Relaxed surfaces of TaNbO2 (R-3m)

Miller indices refer to the conventional cell with roughly a = 6.0 Å, c = 14.6 Å. A slab's termination, or an adsorbate's site, needn't be the most stable one. Unless it was free, the lattice is the bulk crystal's, which may come from another functional.

A (01-12) slab (9 Nb, 18 O and 9 Ta atoms), relaxed in r2SCAN with the first 12 atoms held:
36
Lattice="5.9587 0 0 0 5.9596 0 0 0 25.4469" pbc="T T F"
Ta 2.98 0 11.676
O 1.499 1.481 11.664
O 4.461 1.481 11.689
Nb 0.001 2.98 11.676
O 1.499 4.479 11.664
O 4.461 4.479 11.689
O 5.942 0 13.783
Nb 1.491 1.49 13.783
Ta 4.47 1.49 13.783
O 2.998 2.98 13.783
Nb 1.491 4.47 13.783
Ta 4.47 4.47 13.783
O 1.477 1.504 7.483
O 4.485 1.504 7.472
O 1.477 4.455 7.483
O 4.485 4.455 7.472
Nb 2.984 0 7.585
Ta 5.954 2.98 7.616
Ta 1.496 1.485 9.507
Nb 4.468 1.487 9.505
Ta 1.496 4.474 9.507
Nb 4.468 4.472 9.505
O 0.019 0 9.637
O 2.963 2.98 9.637
O 1.482 1.499 15.912
O 4.479 1.498 15.888
O 1.482 4.46 15.912
O 4.479 4.462 15.888
Nb 2.989 0 15.997
Ta 5.949 2.98 15.994
Ta 1.486 1.492 17.932
Ta 1.486 4.467 17.932
Nb 4.473 1.496 17.957
Nb 4.473 4.464 17.957
O 0.037 0 18.295
O 2.94 2.98 18.296
